Relaxed structures from a DFT study of O at the Σ5 (210)[001] symmetric tilt grain boundary in fcc Rh

They can include metastable forms and reference structures, such as a clean host or a free molecule. Learned potentials proposed many of the starting structures, and made any amorphous part.

A periodic cell (ORh150), relaxed in r2SCAN with the first 25 atoms held:
151
Lattice="9.5015 -4.2492 0 0 8.4984 0 0 0 26.248" pbc="T T T"
Rh 6.651 -1.635 1.146
Rh 0.95 2.614 1.146
Rh 4.751 2.614 1.146
Rh 8.551 2.614 1.146
Rh 2.85 6.863 1.146
Rh 8.551 -3.368 1.787
Rh 2.85 0.881 1.787
Rh 6.651 0.881 1.787
Rh 0.95 5.13 1.787
Rh 4.751 5.13 1.787
Rh 8.551 -3.421 24.378
Rh 2.85 0.828 24.378
Rh 6.651 0.828 24.378
Rh 0.95 5.077 24.378
Rh 4.751 5.077 24.378
Rh 6.651 -1.704 25.025
Rh 0.95 2.545 25.025
Rh 4.751 2.545 25.025
Rh 8.551 2.545 25.025
Rh 2.85 6.794 25.025
Rh 0.95 0.021 26.214
Rh 4.751 0.021 26.214
Rh 8.551 0.021 26.214
Rh 2.85 4.27 26.214
Rh 6.651 4.27 26.214
Rh 4.751 -0.817 2.688
Rh 8.552 -0.818 2.69
Rh 2.851 3.432 2.69
Rh 6.65 3.433 2.688
Rh 0.95 7.682 2.688
Rh 6.65 -2.54 3.574
Rh 0.95 1.709 3.574
Rh 4.75 1.709 3.573
Rh 8.55 1.709 3.569
Rh 2.85 5.958 3.573
Rh 2.85 0.026 4.371
Rh 6.65 0.025 4.373
Rh 0.95 4.273 4.373
Rh 4.75 4.274 4.373
Rh 8.55 4.274 4.371
Rh 4.75 -1.679 5.24
Rh 8.55 -1.68 5.242
Rh 2.848 2.569 5.243
Rh 6.649 2.569 5.239
Rh 0.95 6.82 5.237
Rh 0.949 0.874 6.119
Rh 4.749 0.875 6.117
Rh 8.552 0.877 6.107
Rh 2.848 5.122 6.116
Rh 6.652 5.122 6.117
Rh 2.85 -0.815 6.902
Rh 6.657 -0.815 6.903
Rh 0.945 3.435 6.909
Rh 4.75 3.436 6.905
Rh 8.553 3.433 6.899
Rh 8.553 -2.516 7.79
Rh 2.85 1.735 7.788
Rh 6.653 1.738 7.781
Rh 0.944 5.986 7.779
Rh 4.753 5.985 7.782
Rh 4.755 0.029 8.639
Rh 2.845 4.284 8.65
Rh 6.651 4.28 8.65
Rh 0.945 0.03 8.654
Rh 8.553 0.029 8.665
Rh 6.652 -1.652 9.45
Rh 4.752 2.591 9.447
Rh 8.551 2.595 9.443
Rh 2.853 6.85 9.44
Rh 0.951 2.597 9.454
Rh 8.537 -3.394 10.344
Rh 2.849 0.867 10.33
Rh 6.644 0.891 10.322
Rh 0.956 5.13 10.338
Rh 4.747 5.123 10.318
Rh 4.762 -0.812 11.234
Rh 8.465 -0.82 11.222
Rh 2.86 3.426 11.221
Rh 6.636 3.422 11.244
Rh 0.951 7.648 11.232
Rh 6.619 -2.563 11.899
Rh 1.002 1.632 11.88
Rh 4.743 1.708 11.896
Rh 8.535 1.729 11.896
Rh 2.9 5.987 11.873
O 9.373 -1.223 13.052
Rh 2.856 -0.002 13.087
Rh 6.58 0.018 13.088
Rh 4.742 4.233 13.089
Rh 8.534 4.191 13.096
Rh 1.12 4.578 13.076
Rh 6.629 -2.619 14.271
Rh 0.995 1.57 14.307
Rh 4.74 1.658 14.275
Rh 8.532 1.672 14.275
Rh 2.906 5.94 14.296
Rh 4.766 -0.857 14.928
Rh 8.48 -0.875 14.932
Rh 2.854 3.383 14.935
Rh 6.639 3.376 14.925
Rh 0.954 7.596 14.937
Rh 8.54 -3.445 15.827
Rh 2.853 0.817 15.841
Rh 6.645 0.841 15.84
Rh 0.958 5.082 15.825
Rh 4.75 5.073 15.844
Rh 6.654 -1.705 16.713
Rh 0.951 2.545 16.712
Rh 4.752 2.54 16.717
Rh 8.552 2.541 16.722
Rh 2.856 6.797 16.726
Rh 0.947 -0.024 17.515
Rh 4.756 -0.023 17.524
Rh 8.554 -0.026 17.498
Rh 2.846 4.23 17.513
Rh 6.652 4.226 17.517
Rh 8.553 -2.57 18.379
Rh 2.85 1.682 18.381
Rh 6.653 1.683 18.384
Rh 0.946 5.931 18.387
Rh 4.755 5.931 18.384
Rh 2.852 -0.872 19.264
Rh 6.659 -0.872 19.261
Rh 0.946 3.379 19.256
Rh 4.75 3.379 19.26
Rh 8.554 3.377 19.266
Rh 0.951 0.816 20.046
Rh 4.75 0.817 20.046
Rh 2.849 5.064 20.046
Rh 6.653 5.064 20.047
Rh 8.552 0.819 20.053
Rh 4.752 -1.735 20.927
Rh 8.552 -1.735 20.926
Rh 2.849 2.514 20.925
Rh 6.65 2.513 20.928
Rh 0.951 6.763 20.93
Rh 2.85 -0.033 21.797
Rh 6.651 -0.033 21.793
Rh 0.951 4.215 21.795
Rh 4.75 4.216 21.794
Rh 8.552 4.216 21.797
Rh 6.651 -2.599 22.589
Rh 0.951 1.651 22.589
Rh 4.751 1.65 22.589
Rh 8.551 1.651 22.592
Rh 2.851 5.9 22.59
Rh 4.751 -0.872 23.479
Rh 8.552 -0.872 23.478
Rh 2.851 3.377 23.478
Rh 6.651 3.378 23.479
Rh 0.95 7.627 23.479

A periodic cell (ORh150), relaxed in r2SCAN with the first 25 atoms held:
151
Lattice="9.5015 -4.2492 0 0 8.4984 0 0 0 26.248" pbc="T T T"
Rh 6.651 -1.635 1.146
Rh 0.95 2.614 1.146
Rh 4.751 2.614 1.146
Rh 8.551 2.614 1.146
Rh 2.85 6.863 1.146
Rh 8.551 -3.368 1.787
Rh 2.85 0.881 1.787
Rh 6.651 0.881 1.787
Rh 0.95 5.13 1.787
Rh 4.751 5.13 1.787
Rh 8.551 -3.421 24.378
Rh 2.85 0.828 24.378
Rh 6.651 0.828 24.378
Rh 0.95 5.077 24.378
Rh 4.751 5.077 24.378
Rh 6.651 -1.704 25.025
Rh 0.95 2.545 25.025
Rh 4.751 2.545 25.025
Rh 8.551 2.545 25.025
Rh 2.85 6.794 25.025
Rh 0.95 0.021 26.214
Rh 4.751 0.021 26.214
Rh 8.551 0.021 26.214
Rh 2.85 4.27 26.214
Rh 6.651 4.27 26.214
Rh 4.747 -0.813 2.687
Rh 8.548 -0.811 2.687
Rh 2.847 3.441 2.679
Rh 6.647 3.44 2.684
Rh 0.946 7.685 2.687
Rh 6.644 -2.531 3.572
Rh 0.942 1.715 3.569
Rh 4.743 1.718 3.568
Rh 8.543 1.719 3.57
Rh 2.841 5.967 3.572
Rh 2.84 0.037 4.367
Rh 6.642 0.037 4.368
Rh 0.94 4.286 4.369
Rh 4.741 4.288 4.367
Rh 8.542 4.287 4.37
Rh 4.736 -1.667 5.236
Rh 8.54 -1.665 5.236
Rh 2.839 2.592 5.222
Rh 6.641 2.589 5.232
Rh 0.935 6.835 5.237
Rh 0.939 0.898 6.111
Rh 4.73 0.894 6.096
Rh 8.537 0.895 6.112
Rh 2.831 5.143 6.115
Rh 6.639 5.147 6.116
Rh 2.828 -0.795 6.9
Rh 6.636 -0.792 6.895
Rh 0.933 3.46 6.895
Rh 4.735 3.465 6.892
Rh 8.533 3.457 6.9
Rh 8.539 -2.482 7.789
Rh 2.833 1.77 7.76
Rh 6.625 1.766 7.765
Rh 0.931 6.009 7.787
Rh 4.731 6.008 7.783
Rh 0.919 0.057 8.647
Rh 4.741 0.055 8.607
Rh 8.519 0.062 8.642
Rh 6.633 4.317 8.645
Rh 2.823 4.309 8.657
Rh 6.616 -1.618 9.444
Rh 0.93 2.613 9.437
Rh 8.513 2.62 9.434
Rh 4.732 2.654 9.432
Rh 2.83 6.872 9.454
Rh 2.93 0.963 10.232
Rh 8.533 -3.329 10.349
Rh 6.583 0.931 10.296
Rh 0.91 5.119 10.345
Rh 4.726 5.163 10.338
Rh 8.413 -0.758 11.202
Rh 6.627 3.467 11.24
Rh 0.791 7.557 11.211
Rh 4.741 -0.794 11.25
Rh 2.837 3.466 11.258
Rh 6.61 -2.522 11.913
O 1.917 0.509 11.852
Rh 8.449 1.718 11.9
Rh 4.757 1.77 11.91
Rh 2.836 5.996 11.905
Rh 0.727 2.077 12.049
Rh 6.639 -0.029 13.105
Rh 4.76 4.23 13.113
Rh 8.498 4.219 13.138
Rh 0.941 4.42 13.112
Rh 3.025 -0.144 13.341
Rh 6.665 -2.634 14.294
Rh 0.986 1.544 14.333
Rh 4.791 1.6 14.295
Rh 8.554 1.618 14.288
Rh 2.9 5.842 14.302
Rh 8.583 -0.913 14.91
Rh 2.858 3.326 14.908
Rh 6.662 3.344 14.936
Rh 4.812 -0.921 15.001
Rh 0.959 7.565 14.964
Rh 8.562 -3.46 15.843
Rh 6.68 0.784 15.85
Rh 0.966 5.038 15.83
Rh 2.901 0.782 15.878
Rh 4.774 5.036 15.852
Rh 6.701 -1.753 16.747
Rh 0.976 2.508 16.717
Rh 4.77 2.512 16.718
Rh 8.566 2.508 16.726
Rh 2.87 6.753 16.733
Rh 0.972 -0.055 17.531
Rh 4.785 -0.059 17.544
Rh 8.577 -0.055 17.519
Rh 2.867 4.194 17.517
Rh 6.672 4.191 17.527
Rh 8.579 -2.598 18.402
Rh 2.869 1.657 18.403
Rh 6.669 1.654 18.394
Rh 0.967 5.903 18.39
Rh 4.771 5.899 18.394
Rh 2.867 -0.896 19.27
Rh 6.67 -0.897 19.273
Rh 0.968 3.351 19.259
Rh 4.765 3.352 19.265
Rh 8.568 3.35 19.269
Rh 2.864 5.042 20.05
Rh 0.965 0.793 20.055
Rh 4.765 0.794 20.059
Rh 8.569 0.792 20.052
Rh 6.667 5.042 20.054
Rh 4.763 -1.753 20.934
Rh 8.567 -1.752 20.936
Rh 2.862 2.498 20.938
Rh 6.662 2.496 20.933
Rh 0.962 6.745 20.934
Rh 2.86 -0.047 21.802
Rh 6.66 -0.047 21.8
Rh 0.959 4.203 21.8
Rh 4.76 4.203 21.799
Rh 8.56 4.203 21.799
Rh 6.659 -2.61 22.593
Rh 0.959 1.639 22.595
Rh 4.759 1.641 22.596
Rh 8.558 1.639 22.592
Rh 2.858 5.889 22.591
Rh 4.756 -0.878 23.483
Rh 8.556 -0.878 23.481
Rh 2.854 3.372 23.481
Rh 6.655 3.372 23.481
Rh 0.955 7.619 23.48

A periodic cell (ORh150), relaxed in r2SCAN with the first 25 atoms held:
151
Lattice="9.5015 -4.2492 0 0 8.4984 0 0 0 26.248" pbc="T T T"
Rh 6.651 -1.635 1.146
Rh 0.95 2.614 1.146
Rh 4.751 2.614 1.146
Rh 8.551 2.614 1.146
Rh 2.85 6.863 1.146
Rh 8.551 -3.368 1.787
Rh 2.85 0.881 1.787
Rh 6.651 0.881 1.787
Rh 0.95 5.13 1.787
Rh 4.751 5.13 1.787
Rh 8.551 -3.421 24.378
Rh 2.85 0.828 24.378
Rh 6.651 0.828 24.378
Rh 0.95 5.077 24.378
Rh 4.751 5.077 24.378
Rh 6.651 -1.704 25.025
Rh 0.95 2.545 25.025
Rh 4.751 2.545 25.025
Rh 8.551 2.545 25.025
Rh 2.85 6.794 25.025
Rh 0.95 0.021 26.214
Rh 4.751 0.021 26.214
Rh 8.551 0.021 26.214
Rh 2.85 4.27 26.214
Rh 6.651 4.27 26.214
Rh 4.747 -0.825 2.686
Rh 8.548 -0.825 2.686
Rh 2.846 3.424 2.686
Rh 6.646 3.424 2.685
Rh 0.946 7.672 2.688
Rh 6.643 -2.553 3.567
Rh 0.941 1.694 3.568
Rh 4.742 1.695 3.569
Rh 8.543 1.694 3.571
Rh 2.843 5.944 3.571
Rh 2.84 0.007 4.368
Rh 6.64 0.008 4.368
Rh 0.94 4.257 4.366
Rh 4.74 4.256 4.367
Rh 8.539 4.256 4.365
Rh 4.738 -1.703 5.234
Rh 8.539 -1.701 5.229
Rh 2.834 2.547 5.23
Rh 6.638 2.546 5.233
Rh 0.937 6.795 5.233
Rh 0.934 0.844 6.108
Rh 4.734 0.844 6.108
Rh 8.537 0.844 6.112
Rh 2.832 5.093 6.11
Rh 6.636 5.095 6.103
Rh 2.831 -0.851 6.896
Rh 6.634 -0.85 6.899
Rh 0.93 3.399 6.904
Rh 4.73 3.401 6.891
Rh 8.534 3.401 6.896
Rh 8.531 -2.547 7.763
Rh 2.821 1.696 7.763
Rh 6.63 1.695 7.771
Rh 0.932 5.949 7.776
Rh 4.73 5.948 7.771
Rh 0.927 -0.011 8.634
Rh 4.727 -0.015 8.637
Rh 8.533 -0.011 8.646
Rh 2.823 4.238 8.644
Rh 6.615 4.234 8.621
Rh 6.628 -1.696 9.446
Rh 4.698 2.538 9.414
Rh 8.529 2.544 9.433
Rh 0.923 2.551 9.447
Rh 2.832 6.799 9.44
Rh 8.496 -3.431 10.288
Rh 2.836 0.828 10.322
Rh 6.623 0.824 10.31
Rh 0.932 5.076 10.333
Rh 4.718 5.073 10.314
Rh 4.736 -0.871 11.229
Rh 8.537 -0.889 11.249
Rh 2.823 3.371 11.248
Rh 6.586 3.363 11.163
Rh 0.939 7.603 11.203
Rh 0.908 1.586 11.832
Rh 6.604 -2.611 11.87
Rh 8.498 1.624 11.864
Rh 4.734 1.655 11.873
Rh 2.84 5.904 11.882
Rh 8.37 4.13 12.826
Rh 2.909 -0.021 13.04
Rh 0.958 4.406 13.041
Rh 6.645 -0.022 13.062
Rh 4.769 4.219 13.072
Rh 1.178 2.057 14.124
Rh 6.652 -2.514 14.259
O 0 0.482 14.316
Rh 4.793 1.688 14.256
Rh 8.569 1.721 14.259
Rh 2.952 5.929 14.268
Rh 4.777 -0.815 14.924
Rh 8.568 -0.81 14.905
Rh 6.664 3.425 14.915
Rh 2.995 3.46 14.967
Rh 1.112 7.521 14.958
Rh 2.867 0.883 15.815
Rh 6.679 0.879 15.825
Rh 0.99 5.083 15.82
Rh 8.479 -3.322 15.935
Rh 4.822 5.146 15.866
Rh 6.673 -1.633 16.732
Rh 0.97 2.573 16.734
Rh 4.789 2.592 16.721
Rh 8.574 2.583 16.712
Rh 2.891 6.829 16.731
Rh 0.984 0.016 17.52
Rh 4.771 0.027 17.519
Rh 8.581 0.019 17.508
Rh 2.886 4.269 17.524
Rh 6.665 4.264 17.556
Rh 8.571 -2.522 18.408
Rh 2.866 1.724 18.378
Rh 6.673 1.717 18.382
Rh 0.972 5.964 18.379
Rh 4.78 5.973 18.4
Rh 2.87 -0.839 19.266
Rh 6.667 -0.83 19.273
Rh 0.969 3.414 19.272
Rh 4.768 3.41 19.269
Rh 8.575 3.408 19.266
Rh 4.764 0.849 20.047
Rh 8.572 0.844 20.049
Rh 0.965 0.849 20.052
Rh 2.868 5.095 20.052
Rh 6.673 5.094 20.067
Rh 4.762 -1.709 20.935
Rh 8.564 -1.706 20.945
Rh 2.862 2.536 20.931
Rh 6.666 2.533 20.931
Rh 0.966 6.785 20.929
Rh 2.86 -0.015 21.797
Rh 6.661 -0.014 21.8
Rh 0.96 4.233 21.799
Rh 4.76 4.234 21.799
Rh 8.562 4.232 21.8
Rh 6.659 -2.586 22.594
Rh 0.959 1.661 22.594
Rh 4.758 1.665 22.59
Rh 8.562 1.663 22.59
Rh 2.86 5.913 22.593
Rh 4.756 -0.861 23.484
Rh 8.556 -0.86 23.489
Rh 2.854 3.386 23.481
Rh 6.655 3.384 23.481
Rh 0.955 7.633 23.481

A periodic cell (ORh150), relaxed in r2SCAN with the first 25 atoms held:
151
Lattice="9.5015 -4.2492 0 0 8.4984 0 0 0 26.248" pbc="T T T"
Rh 6.651 -1.635 1.146
Rh 0.95 2.614 1.146
Rh 4.751 2.614 1.146
Rh 8.551 2.614 1.146
Rh 2.85 6.863 1.146
Rh 8.551 -3.368 1.787
Rh 2.85 0.881 1.787
Rh 6.651 0.881 1.787
Rh 0.95 5.13 1.787
Rh 4.751 5.13 1.787
Rh 8.551 -3.421 24.378
Rh 2.85 0.828 24.378
Rh 6.651 0.828 24.378
Rh 0.95 5.077 24.378
Rh 4.751 5.077 24.378
Rh 6.651 -1.704 25.025
Rh 0.95 2.545 25.025
Rh 4.751 2.545 25.025
Rh 8.551 2.545 25.025
Rh 2.85 6.794 25.025
Rh 0.95 0.021 26.214
Rh 4.751 0.021 26.214
Rh 8.551 0.021 26.214
Rh 2.85 4.27 26.214
Rh 6.651 4.27 26.214
Rh 4.75 -0.817 2.688
Rh 8.551 -0.817 2.688
Rh 2.85 3.431 2.69
Rh 6.651 3.431 2.69
Rh 0.949 7.682 2.688
Rh 6.65 -2.541 3.573
Rh 0.948 1.709 3.574
Rh 4.75 1.708 3.574
Rh 8.55 1.709 3.573
Rh 2.848 5.958 3.569
Rh 2.849 0.025 4.371
Rh 6.65 0.025 4.371
Rh 0.948 4.273 4.373
Rh 4.75 4.272 4.373
Rh 8.549 4.274 4.373
Rh 4.75 -1.679 5.237
Rh 8.549 -1.68 5.24
Rh 2.848 2.569 5.242
Rh 6.647 2.569 5.243
Rh 0.947 6.817 5.239
Rh 0.95 0.872 6.117
Rh 4.749 0.873 6.119
Rh 8.548 0.874 6.117
Rh 2.849 5.125 6.107
Rh 6.648 5.121 6.116
Rh 2.85 -0.817 6.899
Rh 6.649 -0.816 6.902
Rh 0.955 3.433 6.903
Rh 4.744 3.434 6.909
Rh 8.549 3.435 6.905
Rh 8.551 -2.515 7.782
Rh 2.851 1.732 7.789
Rh 6.649 1.733 7.788
Rh 0.951 5.986 7.781
Rh 4.744 5.985 7.779
Rh 0.949 0.03 8.649
Rh 8.554 0.028 8.638
Rh 6.644 4.283 8.65
Rh 4.744 0.029 8.654
Rh 2.85 4.277 8.664
Rh 6.652 -1.65 9.441
Rh 0.949 2.596 9.449
Rh 8.551 2.59 9.447
Rh 2.849 6.842 9.443
Rh 4.75 2.596 9.454
Rh 8.546 -3.376 10.319
Rh 2.835 0.854 10.344
Rh 6.647 0.867 10.331
Rh 0.94 5.14 10.321
Rh 4.755 5.129 10.339
Rh 4.75 -0.851 11.231
Rh 8.56 -0.813 11.233
Rh 2.76 3.429 11.22
Rh 6.659 3.425 11.221
Rh 0.934 7.671 11.243
Rh 6.699 -2.513 11.875
Rh 4.798 1.63 11.883
Rh 0.915 1.685 11.899
Rh 8.542 1.706 11.895
Rh 2.83 5.976 11.896
O 3.668 3.026 13.046
Rh 2.832 -0.06 13.095
Rh 6.655 -0.002 13.088
Rh 8.542 4.232 13.089
Rh 0.878 4.267 13.087
Rh 4.923 4.573 13.078
Rh 6.708 -2.56 14.297
Rh 0.929 1.628 14.271
Rh 4.797 1.569 14.309
Rh 8.543 1.656 14.275
Rh 2.832 5.919 14.275
Rh 4.756 -0.905 14.936
Rh 8.568 -0.859 14.928
Rh 2.783 3.369 14.93
Rh 6.657 3.38 14.936
Rh 0.939 7.623 14.924
Rh 8.551 -3.428 15.845
Rh 2.839 0.803 15.827
Rh 6.655 0.815 15.841
Rh 0.945 5.088 15.84
Rh 4.76 5.081 15.825
Rh 6.657 -1.704 16.727
Rh 0.954 2.542 16.712
Rh 4.753 2.544 16.712
Rh 8.553 2.538 16.718
Rh 2.852 6.788 16.722
Rh 0.952 -0.025 17.517
Rh 4.748 -0.026 17.515
Rh 8.558 -0.025 17.524
Rh 2.855 4.222 17.497
Rh 6.649 4.229 17.514
Rh 8.556 -2.568 18.384
Rh 2.853 1.678 18.379
Rh 6.651 1.68 18.381
Rh 0.953 5.931 18.384
Rh 4.747 5.93 18.387
Rh 2.853 -0.874 19.266
Rh 6.653 -0.873 19.264
Rh 0.958 3.376 19.261
Rh 4.748 3.377 19.257
Rh 8.551 3.378 19.261
Rh 0.953 0.814 20.046
Rh 4.752 0.815 20.046
Rh 8.551 0.816 20.046
Rh 6.651 5.064 20.046
Rh 2.852 5.067 20.053
Rh 4.753 -1.736 20.93
Rh 8.553 -1.736 20.927
Rh 2.851 2.513 20.926
Rh 6.65 2.513 20.925
Rh 0.95 6.761 20.928
Rh 2.851 -0.034 21.797
Rh 6.651 -0.034 21.797
Rh 0.95 4.215 21.793
Rh 4.752 4.214 21.795
Rh 8.552 4.215 21.794
Rh 6.652 -2.599 22.59
Rh 0.951 1.65 22.589
Rh 4.752 1.65 22.589
Rh 8.552 1.65 22.59
Rh 2.85 5.899 22.592
Rh 4.751 -0.872 23.48
Rh 8.552 -0.872 23.479
Rh 2.851 3.377 23.478
Rh 6.652 3.377 23.478
Rh 0.95 7.627 23.479

A periodic cell (ORh149), relaxed in r2SCAN with the first 25 atoms held:
150
Lattice="9.5015 -4.2492 0 0 8.4984 0 0 0 26.248" pbc="T T T"
Rh 6.651 -1.635 1.146
Rh 0.95 2.614 1.146
Rh 4.751 2.614 1.146
Rh 8.551 2.614 1.146
Rh 2.85 6.863 1.146
Rh 8.551 -3.368 1.787
Rh 2.85 0.881 1.787
Rh 6.651 0.881 1.787
Rh 0.95 5.13 1.787
Rh 4.751 5.13 1.787
Rh 8.551 -3.421 24.378
Rh 2.85 0.828 24.378
Rh 6.651 0.828 24.378
Rh 0.95 5.077 24.378
Rh 4.751 5.077 24.378
Rh 6.651 -1.704 25.025
Rh 0.95 2.545 25.025
Rh 4.751 2.545 25.025
Rh 8.551 2.545 25.025
Rh 2.85 6.794 25.025
Rh 0.95 0.021 26.214
Rh 4.751 0.021 26.214
Rh 8.551 0.021 26.214
Rh 2.85 4.27 26.214
Rh 6.651 4.27 26.214
Rh 4.75 -0.813 2.696
Rh 8.552 -0.814 2.699
Rh 2.849 3.435 2.699
Rh 6.651 3.435 2.697
Rh 0.95 7.683 2.697
Rh 6.649 -2.532 3.583
Rh 0.947 1.713 3.584
Rh 4.749 1.716 3.584
Rh 8.552 1.714 3.584
Rh 2.849 5.964 3.584
Rh 2.85 0.035 4.384
Rh 6.648 0.034 4.388
Rh 0.95 4.277 4.402
Rh 4.75 4.282 4.386
Rh 8.55 4.283 4.386
Rh 4.747 -1.667 5.253
Rh 8.546 -1.668 5.26
Rh 2.851 2.581 5.26
Rh 6.652 2.58 5.254
Rh 0.949 6.831 5.256
Rh 0.949 0.891 6.138
Rh 4.743 0.89 6.136
Rh 8.55 0.885 6.143
Rh 2.85 5.134 6.14
Rh 6.65 5.142 6.132
Rh 2.843 -0.801 6.925
Rh 6.644 -0.796 6.932
Rh 0.949 3.444 6.941
Rh 8.552 3.449 6.926
Rh 4.758 3.454 6.931
Rh 8.551 -2.491 7.817
Rh 6.652 1.749 7.801
Rh 2.842 1.757 7.822
Rh 0.95 6.008 7.811
Rh 4.742 6.009 7.801
Rh 8.558 0.045 8.691
Rh 0.938 0.07 8.688
Rh 4.724 0.055 8.68
Rh 2.844 4.297 8.69
Rh 6.65 4.295 8.66
Rh 6.642 -1.643 9.469
Rh 0.938 2.609 9.514
Rh 4.754 2.606 9.466
Rh 8.563 2.62 9.479
Rh 2.841 6.872 9.478
Rh 6.645 0.878 10.344
Rh 8.553 -3.34 10.37
Rh 2.818 0.971 10.397
Rh 0.946 5.142 10.381
Rh 4.761 5.139 10.351
Rh 4.761 -0.809 11.251
Rh 8.562 -0.836 11.275
Rh 6.656 3.443 11.253
Rh 2.868 3.473 11.263
Rh 0.857 7.702 11.313
Rh 6.666 -2.525 11.905
Rh 4.784 1.748 11.909
Rh 8.522 1.695 11.903
Rh 2.882 5.967 11.901
O 1.65 0.863 12.122
Rh 6.64 -0.012 13.092
Rh 4.766 4.249 13.102
Rh 8.454 4.192 13.135
Rh 0.957 4.275 13.069
Rh 2.989 -0.111 13.223
Rh 0.902 1.68 13.945
Rh 6.64 -2.607 14.278
Rh 4.753 1.62 14.277
Rh 8.535 1.647 14.27
Rh 2.867 5.89 14.277
Rh 8.566 -0.887 14.843
Rh 2.839 3.357 14.841
Rh 4.775 -0.897 14.945
Rh 6.634 3.364 14.919
Rh 0.932 7.625 14.899
Rh 8.582 -3.426 15.76
Rh 2.829 0.824 15.789
Rh 6.657 0.802 15.818
Rh 0.95 5.066 15.795
Rh 4.751 5.062 15.824
Rh 0.952 2.516 16.587
Rh 6.679 -1.721 16.713
Rh 4.747 2.541 16.689
Rh 8.557 2.545 16.694
Rh 2.843 6.792 16.697
Rh 0.951 -0.02 17.48
Rh 4.747 -0.024 17.493
Rh 8.566 -0.036 17.473
Rh 2.842 4.212 17.472
Rh 6.665 4.223 17.491
Rh 8.569 -2.575 18.35
Rh 2.84 1.679 18.348
Rh 6.657 1.676 18.36
Rh 0.953 5.924 18.359
Rh 4.752 5.926 18.363
Rh 2.85 -0.874 19.244
Rh 6.65 -0.875 19.237
Rh 0.953 3.367 19.215
Rh 4.755 3.372 19.231
Rh 8.554 3.372 19.244
Rh 0.95 0.813 20.023
Rh 4.748 0.814 20.027
Rh 8.554 0.807 20.02
Rh 2.852 5.058 20.019
Rh 6.656 5.063 20.026
Rh 4.752 -1.738 20.913
Rh 8.554 -1.739 20.907
Rh 2.852 2.511 20.906
Rh 6.652 2.51 20.911
Rh 0.952 6.759 20.911
Rh 2.851 -0.035 21.785
Rh 6.65 -0.035 21.78
Rh 0.951 4.211 21.773
Rh 4.753 4.214 21.779
Rh 8.553 4.214 21.783
Rh 6.652 -2.6 22.579
Rh 0.952 1.649 22.578
Rh 8.552 1.647 22.576
Rh 4.751 1.651 22.58
Rh 2.852 5.897 22.576
Rh 4.752 -0.873 23.471
Rh 8.552 -0.875 23.466
Rh 2.851 3.375 23.467
Rh 6.651 3.375 23.469
Rh 0.951 7.624 23.469
